Relaxed surfaces of Ti5Ag4 (I4/mmm)

Miller indices refer to the conventional cell with roughly a = 2.9 Å, c = 36.8 Å. A slab's termination, or an adsorbate's site, needn't be the most stable one. Unless it was free, the lattice is the bulk crystal's, which may come from another functional.

A (001) slab (4 Ag and 5 Ti atoms), relaxed in r2SCAN with the first 5 atoms held:
9
Lattice="2.8951 0 0 0 2.8951 0 0 0 31.0211" pbc="T T F"
Ti 0 0 11.421
Ti 1.448 1.448 13.4
Ag 0 0 15.492
Ag 1.448 1.448 17.576
Ti 0 0 19.679
Ag 0 0 7.402
Ti 1.448 1.448 9.446
Ti 1.448 1.448 21.572
Ag 0 0 23.611

A (001) slab with Cl added as an adsorbate (16 Ag, 1 Cl and 20 Ti atoms), relaxed in r2SCAN with the first 28 atoms held:
37
Lattice="5.7901 0 0 0 5.7901 0 0 0 31.0211" pbc="T T F"
Ag 0 0 6.152
Ag 2.895 0 6.152
Ag 0 2.895 6.152
Ag 2.895 2.895 6.152
Ti 1.448 1.448 8.196
Ti 4.343 1.448 8.196
Ti 1.448 4.343 8.196
Ti 4.343 4.343 8.196
Ti 0 0 10.171
Ti 2.895 0 10.171
Ti 0 2.895 10.171
Ti 2.895 2.895 10.171
Ti 1.448 1.448 12.15
Ti 4.343 1.448 12.15
Ti 1.448 4.343 12.15
Ti 4.343 4.343 12.15
Ag 0 0 14.242
Ag 2.895 0 14.242
Ag 0 2.895 14.242
Ag 2.895 2.895 14.242
Ag 1.448 1.448 16.326
Ag 4.343 1.448 16.326
Ag 1.448 4.343 16.326
Ag 4.343 4.343 16.326
Ti 0 0 18.429
Ti 2.895 0 18.429
Ti 0 2.895 18.429
Ti 2.895 2.895 18.429
Ti 1.448 1.448 20.291
Ti 4.343 1.448 20.329
Ti 1.448 4.343 20.329
Ti 4.343 4.343 20.391
Ag 2.907 2.907 22.429
Ag 5.779 2.908 22.432
Ag 2.908 5.779 22.432
Ag 5.78 5.78 22.434
Cl 1.447 1.447 24.269

A (001) slab with Cl added as an adsorbate (16 Ag, 1 Cl and 20 Ti atoms), relaxed in r2SCAN with the first 28 atoms held:
37
Lattice="5.7901 0 0 0 5.7901 0 0 0 31.0211" pbc="T T F"
Ag 0 0 6.16
Ag 2.895 0 6.16
Ag 0 2.895 6.16
Ag 2.895 2.895 6.16
Ti 1.448 1.448 8.199
Ti 4.343 1.448 8.199
Ti 1.448 4.343 8.199
Ti 4.343 4.343 8.199
Ti 0 0 10.092
Ti 2.895 0 10.092
Ti 0 2.895 10.092
Ti 2.895 2.895 10.092
Ag 1.448 1.448 12.195
Ag 4.343 1.448 12.195
Ag 1.448 4.343 12.195
Ag 4.343 4.343 12.195
Ag 0 0 14.28
Ag 2.895 0 14.28
Ag 0 2.895 14.28
Ag 2.895 2.895 14.28
Ti 1.448 1.448 16.371
Ti 4.343 1.448 16.371
Ti 1.448 4.343 16.371
Ti 4.343 4.343 16.371
Ti 0 0 18.35
Ti 2.895 0 18.35
Ti 0 2.895 18.35
Ti 2.895 2.895 18.35
Ti 1.448 1.448 20.297
Ti 4.343 1.448 20.333
Ti 1.448 4.343 20.333
Ti 4.343 4.343 20.394
Ag 2.902 2.902 22.423
Ag 5.784 2.902 22.423
Ag 2.902 5.784 22.423
Ag 5.784 5.784 22.423
Cl 1.448 1.448 24.27

A (001) slab with Cl added as an adsorbate (16 Ag, 1 Cl and 20 Ti atoms), relaxed in r2SCAN with the first 28 atoms held:
37
Lattice="5.7901 0 0 0 5.7901 0 0 0 31.0211" pbc="T T F"
Ag 0 0 6.152
Ag 2.895 0 6.152
Ag 0 2.895 6.152
Ag 2.895 2.895 6.152
Ti 1.448 1.448 8.196
Ti 4.343 1.448 8.196
Ti 1.448 4.343 8.196
Ti 4.343 4.343 8.196
Ti 0 0 10.171
Ti 2.895 0 10.171
Ti 0 2.895 10.171
Ti 2.895 2.895 10.171
Ti 1.448 1.448 12.15
Ti 4.343 1.448 12.15
Ti 1.448 4.343 12.15
Ti 4.343 4.343 12.15
Ag 0 0 14.242
Ag 2.895 0 14.242
Ag 0 2.895 14.242
Ag 2.895 2.895 14.242
Ag 1.448 1.448 16.326
Ag 4.343 1.448 16.326
Ag 1.448 4.343 16.326
Ag 4.343 4.343 16.326
Ti 0 0 18.429
Ti 2.895 0 18.429
Ti 0 2.895 18.429
Ti 2.895 2.895 18.429
Ti 1.447 4.343 20.316
Ti 4.343 4.343 20.316
Ti 1.427 1.448 20.353
Ti 4.363 1.448 20.353
Ag 2.895 0.005 22.396
Ag 2.895 2.89 22.396
Ag 0 0.023 22.457
Ag 0 2.872 22.457
Cl 0 4.343 24.52

A (001) slab with Cl added as an adsorbate (16 Ag, 1 Cl and 20 Ti atoms), relaxed in r2SCAN with the first 28 atoms held:
37
Lattice="5.7901 0 0 0 5.7901 0 0 0 31.0211" pbc="T T F"
Ag 0 0 6.152
Ag 2.895 0 6.152
Ag 0 2.895 6.152
Ag 2.895 2.895 6.152
Ti 1.448 1.448 8.196
Ti 4.343 1.448 8.196
Ti 1.448 4.343 8.196
Ti 4.343 4.343 8.196
Ti 0 0 10.171
Ti 2.895 0 10.171
Ti 0 2.895 10.171
Ti 2.895 2.895 10.171
Ti 1.448 1.448 12.15
Ti 4.343 1.448 12.15
Ti 1.448 4.343 12.15
Ti 4.343 4.343 12.15
Ag 0 0 14.242
Ag 2.895 0 14.242
Ag 0 2.895 14.242
Ag 2.895 2.895 14.242
Ag 1.448 1.448 16.326
Ag 4.343 1.448 16.326
Ag 1.448 4.343 16.326
Ag 4.343 4.343 16.326
Ti 0 0 18.429
Ti 2.895 0 18.429
Ti 0 2.895 18.429
Ti 2.895 2.895 18.429
Ti 1.442 1.442 20.336
Ti 4.348 1.442 20.336
Ti 1.442 4.348 20.336
Ti 4.348 4.348 20.336
Ag 0 0 22.409
Ag 2.895 2.895 22.393
Ag 2.895 0 22.457
Ag 0 2.895 22.457
Cl 0 0 24.784
